Relaxed structures: GaP0.25Sb0.75/In0.875Al0.125P0.8125Sb0.1875 on InP(001)

Each layer is strained to the substrate's lattice, and an alloy is one quasirandom cell.

Bulk In0.875Al0.125P0.8125Sb0.1875, strained in its (001) plane (2 Al, 14 In, 13 P and 3 Sb atoms), relaxed in r2SCAN+rVV10:
32
Lattice="8.3226 0 0 0 8.3226 0 0 0 12.0326" pbc="T T T"
In 0.096 0.013 0.629
In 4.07 8.314 0.671
In 0.015 4.163 0.784
Al 4.148 4.177 0.793
P 2.175 4.14 2.129
P 2.062 0.033 2.215
P 6.166 4.221 2.206
Sb 6.269 8.253 2.317
In 1.988 6.209 3.582
In 2.094 2.13 3.695
Al 6.382 6.054 3.717
In 6.223 2.227 3.844
P 8.282 6.157 5.143
P 0.046 2.128 5.231
Sb 4.223 6.204 5.182
P 4.108 2.152 5.263
In 0.088 8.293 6.614
In 4.031 0.122 6.75
In 0.011 4.16 6.775
In 4.156 4.076 6.908
P 2.039 0.01 8.306
Sb 6.25 0.012 8.334
P 6.273 4.138 8.315
P 2.053 4.153 8.293
In 2.08 2.119 9.801
In 2.099 6.208 9.772
In 6.217 6.099 9.925
In 6.234 2.215 9.957
P 0.039 2.136 11.305
P 0.044 6.2 11.285
P 4.122 2.226 11.4
P 4.111 6.099 11.38

A superlattice of the two layers (4 Al, 24 Ga, 20 In, 25 P and 23 Sb atoms), relaxed in r2SCAN:
96
Lattice="8.3226 0 0 0 8.3226 0 0 0 35.9992" pbc="T T T"
Ga 0.024 4.183 0.58
Ga 0.077 8.316 0.648
Ga 4.113 3.986 0.799
Ga 4.016 0.153 0.861
P 1.989 0.044 2.168
Sb 6.278 0.044 2.221
Sb 6.299 4.106 2.212
Sb 1.997 4.155 2.261
Ga 2.051 6.427 3.59
Ga 1.897 1.942 3.685
Ga 6.237 6.236 3.704
Ga 6.443 2.075 3.837
Sb 4.14 2.058 5.123
P 0.042 2.043 5.217
Sb 0.015 6.264 5.234
Sb 4.119 6.274 5.217
Ga 0.037 3.985 6.627
Ga 0.003 0.163 6.663
Ga 4.136 4.115 6.722
Ga 4.162 0.055 6.756
Sb 2.061 0.079 8.27
Sb 6.267 0.08 8.262
Sb 2.061 4.074 8.28
Sb 6.269 4.079 8.263
Ga 2.064 6.243 9.692
Ga 6.274 6.264 9.714
Ga 6.245 2.045 9.986
Ga 2.081 2.07 9.973
P 0.024 2.043 11.277
P 4.143 2.049 11.261
Sb 0.026 6.28 11.28
Sb 4.153 6.269 11.254
Ga 4.179 3.99 12.61
Ga 8.321 4.008 12.593
Ga 0.133 0.16 12.773
Ga 4.035 0.176 12.75
Sb 2.08 4.115 14.125
P 2.092 0.124 14.194
Sb 6.239 0.092 14.212
Sb 6.262 4.077 14.183
Ga 2.107 6.388 15.456
Ga 6.205 6.243 15.637
Ga 2.022 2.024 15.715
Ga 6.373 2.087 15.878
P 0.073 2.101 17.106
Sb 0.051 6.272 17.052
Sb 4.099 6.15 17.173
Sb 4.16 2.162 17.298
In 0.116 0.151 18.699
In 0.029 4.064 18.739
In 4.046 8.277 18.913
Al 4.175 4.189 18.979
P 2.134 4.125 20.211
P 6.234 4.204 20.296
P 2.007 0.051 20.376
Sb 6.323 8.256 20.438
In 1.935 6.191 21.687
In 2.088 2.148 21.838
Al 6.437 6.043 21.816
In 6.233 2.222 21.971
Sb 4.227 6.2 23.229
P 8.281 6.147 23.298
P 0.044 2.133 23.375
P 4.113 2.159 23.384
In 4.03 0.103 24.843
In 0.085 8.295 24.751
In 0.008 4.153 24.921
In 4.157 4.1 25.007
P 2.05 0.002 26.428
P 6.261 4.139 26.436
P 2.064 4.153 26.412
Sb 6.236 0.005 26.457
In 2.084 2.119 27.923
In 2.097 6.2 27.9
In 6.229 2.217 28.076
In 6.215 6.09 28.052
P 0.035 2.147 29.431
P 0.04 6.186 29.412
P 4.122 2.233 29.526
P 4.109 6.085 29.503
In 0.086 0.01 30.771
In 4.065 8.311 30.799
In 0.012 4.164 30.973
Al 4.144 4.175 30.968
P 2.062 0.019 32.334
P 2.181 4.139 32.319
P 6.151 4.222 32.406
Sb 6.252 8.237 32.45
In 2.088 2.085 33.835
In 2.015 6.234 33.75
Al 6.352 6.079 33.903
In 6.211 2.186 33.998
P 8.289 6.22 35.284
P 0.043 2.093 35.375
P 4.091 2.064 35.438
Sb 4.207 6.235 35.437
